Relaxed crystal structures

B3N3I2 (C2), relaxed in r2SCAN+rVV10:
{"group": "C2", "cell": {"a": 7.501, "b": 4.333, "c": 9.072, "beta": 100.41}, "sites": [["B", "2a", 0, 0, 0], ["B", "4c", 0.3325, 0.0026, 0.0003], ["N", "2a", 0, 0.335, 0], ["N", "4c", 0.3334, 0.335, 0.0001], ["I", "4c", 0.0346, 0.3349, 0.3602]]}

Si2O3I2 (C2), relaxed in r2SCAN+rVV10:
{"group": "C2", "cell": {"a": 8.662, "b": 4.839, "c": 8.75, "beta": 92.41}, "sites": [["Si", "4c", 0.6657, 0.009, 0.0608], ["O", "4c", 0.7068, 0.268, 0.9527], ["O", "2a", 0, 0.3881, 0], ["I", "4c", 0.6613, 0.1575, 0.3241]]}

Si2O3I2 (Ccc2), relaxed in r2SCAN+rVV10:
{"group": "Ccc2", "cell": {"a": 7.67, "b": 19.89, "c": 4.934}, "sites": [["Si", "8d", 0.1153, 0.1909, 0.6875], ["O", "8d", 0.0573, 0.1986, 0.3741], ["O", "4c", 0.25, 0.25, 0.7631], ["I", "8d", 0.2515, 0.0832, 0.7663]]}

Ca3C3I2 (Cmcm), relaxed in r2SCAN+rVV10:
{"group": "Cmcm", "cell": {"a": 4.026, "b": 14.482, "c": 12.102}, "sites": [["Ca", "8f", 0, 0.3315, 0.9434], ["Ca", "4c", 0, 0.867, 0.25], ["C", "8f", 0, 0.2661, 0.1399], ["C", "4c", 0, 0.2583, 0.25], ["I", "4a", 0, 0, 0], ["I", "4c", 0, 0.5343, 0.25]]}

Sr3C3I2 (Cmcm), relaxed in r2SCAN+rVV10:
{"group": "Cmcm", "cell": {"a": 4.23, "b": 15.508, "c": 12.455}, "sites": [["Sr", "8f", 0, 0.3335, 0.9408], ["Sr", "4c", 0, 0.8673, 0.25], ["C", "8f", 0, 0.2657, 0.1429], ["C", "4c", 0, 0.2583, 0.25], ["I", "4a", 0, 0, 0], ["I", "4c", 0, 0.5291, 0.25]]}

CaCI (C2/m), relaxed in r2SCAN+rVV10:
{"group": "C2/m", "cell": {"a": 7.87, "b": 4.129, "c": 10.466, "beta": 104.43}, "sites": [["Ca", "4i", 0.4025, 0, 0.1494], ["C", "4i", 0.082, 0, 0.0199], ["I", "4i", 0.7855, 0, 0.3298]]}

B3N3I2 (Cm), relaxed in r2SCAN+rVV10:
{"group": "Cm", "cell": {"a": 4.331, "b": 7.496, "c": 17.179, "beta": 92.33}, "sites": [["B", "2a", 0.6667, 0, 0], ["B", "4b", 0.6677, 0.333, -0.0002], ["B", "2a", 0.9677, 0, 0.8092], ["B", "4b", 0.9667, 0.333, 0.8092], ["N", "2a", 0.0009, 0, 0.0005], ["N", "4b", 0.0005, 0.3333, -0.0006], ["N", "2a", 0.6338, 0, 0.8086], ["N", "4b", 0.6338, 0.3333, 0.8096], ["I", "2a", 0.9266, 0, 0.1918], ["I", "2a", 0.649, 0, 0.3324], ["I", "2a", 0.1726, 0, 0.4771], ["I", "2a", 0.4954, 0, 0.6178]]}

B3N3I2 (Pc), relaxed in r2SCAN+rVV10:
{"group": "Pc", "cell": {"a": 25.131, "b": 9.993, "c": 4.332, "beta": 91.18}, "sites": [["B", "2a", 0.0001, 0.0625, 0.0002], ["B", "2a", 0.0005, 0.3126, -0.0001], ["B", "2a", 0.001, 0.5625, 0.0001], ["B", "2a", 0, 0.8125, 0], ["B", "2a", 0.1303, 0.0625, 0.3477], ["B", "2a", 0.1306, 0.3125, 0.3478], ["B", "2a", 0.1307, 0.5625, 0.3478], ["B", "2a", 0.1304, 0.8125, 0.3478], ["B", "2a", 0.2601, 0.0625, 0.0307], ["B", "2a", 0.261, 0.3125, 0.0309], ["B", "2a", 0.2613, 0.5625, 0.0308], ["B", "2a", 0.2604, 0.8126, 0.0307], ["N", "2a", 0.0002, 0.0624, 0.3335], ["N", "2a", 0, 0.3125, 0.3332], ["N", "2a", 0.0013, 0.5624, 0.3334], ["N", "2a", 0, 0.8125, 0.3333], ["N", "2a", 0.1303, 0.0625, 0.0145], ["N", "2a", 0.1306, 0.3125, 0.0145], ["N", "2a", 0.1308, 0.5625, 0.0145], ["N", "2a", 0.1304, 0.8125, 0.0145], ["N", "2a", 0.26, 0.0625, 0.3638], ["N", "2a", 0.2608, 0.3124, 0.3641], ["N", "2a", 0.2616, 0.5625, 0.3641], ["N", "2a", 0.2606, 0.8125, 0.3641], ["I", "2a", 0.4075, 0.8704, 0.0626], ["I", "2a", 0.4076, 0.6287, 0.7419], ["I", "2a", 0.5562, 0.8708, 0.5819], ["I", "2a", 0.5562, 0.6292, 0.2613], ["I", "2a", 0.7051, 0.8708, 0.0994], ["I", "2a", 0.705, 0.6292, 0.7787], ["I", "2a", 0.8538, 0.8711, 0.615], ["I", "2a", 0.8535, 0.6297, 0.2947]]}
